Relaxed structures: Fm-3m Cu(111) on I4/mmm TaNi2(110)

3 cells of Cu(111) on 1 of TaNi2(110), with [11-2] along [1-10]; the film is strained by +3.1% and +1.4% in the plane and −1.5% along its normal. The learned potential PET-MAD placed the film on the substrate, for up to three pairs of terminations. DFT then relaxed up to 6 Å on each side of the interface, with the rest of the substrate held and the rest of the film rigid, and the same atoms of each slab alone.

The interface (18 Cu, 12 Ni and 6 Ta atoms), relaxed in r2SCAN+rVV10:
36
Lattice="4.4333 0 0 -2.2167 3.9033 0 0 0 38.4" pbc="T T F"
Ta 2.215 0 7.638
Ni 0 1.278 7.701
Ni 2.216 2.622 7.702
Ta 4.426 0 9.824
Ni 2.205 1.28 9.806
Ni -0.013 2.622 9.802
Ta 2.217 0 12.029
Ni 0 1.301 12.029
Ni 2.217 2.602 12.029
Ta 4.391 0 14.242
Ni 2.148 1.306 14.243
Ni -0.068 2.599 14.243
Ta 2.223 0.001 16.448
Ni 0.063 1.301 16.474
Ni 2.278 2.603 16.474
Ta 4.307 0.005 18.641
Ni 2.082 1.308 18.639
Ni -0.141 2.607 18.636
Cu 1.427 0.013 20.75
Cu 3.574 1.354 20.772
Cu 1.359 2.579 20.773
Cu 2.882 0.003 22.797
Cu 0.652 1.288 22.79
Cu 2.864 2.626 22.792
Cu 2.149 1.299 24.802
Cu -0.066 2.593 24.802
Cu 2.15 3.9 24.826
Cu 3.643 1.287 26.828
Cu 1.426 2.588 26.828
Cu -0.791 3.889 26.828
Cu 0.697 1.282 28.832
Cu 2.914 2.583 28.832
Cu 0.697 3.884 28.832
Cu 2.188 1.283 30.825
Cu -0.029 2.584 30.825
Cu 2.188 3.885 30.825

The slab of I4/mmm TaNi2(110) alone (12 Ni and 6 Ta atoms), relaxed in r2SCAN+rVV10:
18
Lattice="4.4333 0 0 -2.2167 3.9033 0 0 0 24" pbc="T T F"
Ta 2.215 0 6.505
Ni 0 1.278 6.569
Ni 2.216 2.622 6.569
Ta 4.426 0 8.691
Ni 2.205 1.28 8.673
Ni -0.013 2.622 8.669
Ta 2.217 0 10.896
Ni 0 1.301 10.896
Ni 2.217 2.602 10.896
Ta 0 0 13.106
Ni 2.217 1.304 13.11
Ni -0.001 2.599 13.11
Ta 2.217 0 15.332
Ni 0.005 1.272 15.343
Ni 2.212 2.631 15.345
Ni 2.223 1.287 17.432
Ni 0.001 2.615 17.431
Ta 0.003 0 17.538

The strained slab of Fm-3m Cu(111) alone (18 Cu atoms), relaxed in r2SCAN+rVV10:
18
Lattice="4.4333 0 0 -2.2167 3.9033 0 0 0 23.04" pbc="T T F"
Cu 3.579 1.299 6.521
Cu 1.363 2.599 6.521
Cu -0.854 3.901 6.521
Cu 0.643 1.297 8.514
Cu 2.86 2.599 8.515
Cu 0.644 3.9 8.514
Cu 2.143 1.297 10.519
Cu -0.073 2.598 10.519
Cu 2.143 3.9 10.519
Cu 3.643 1.298 12.522
Cu 1.426 2.599 12.522
Cu -0.79 3.9 12.522
Cu 0.698 1.293 14.526
Cu 2.914 2.594 14.526
Cu 0.698 3.895 14.526
Cu 2.188 1.294 16.519
Cu -0.028 2.595 16.519
Cu 2.189 3.896 16.519
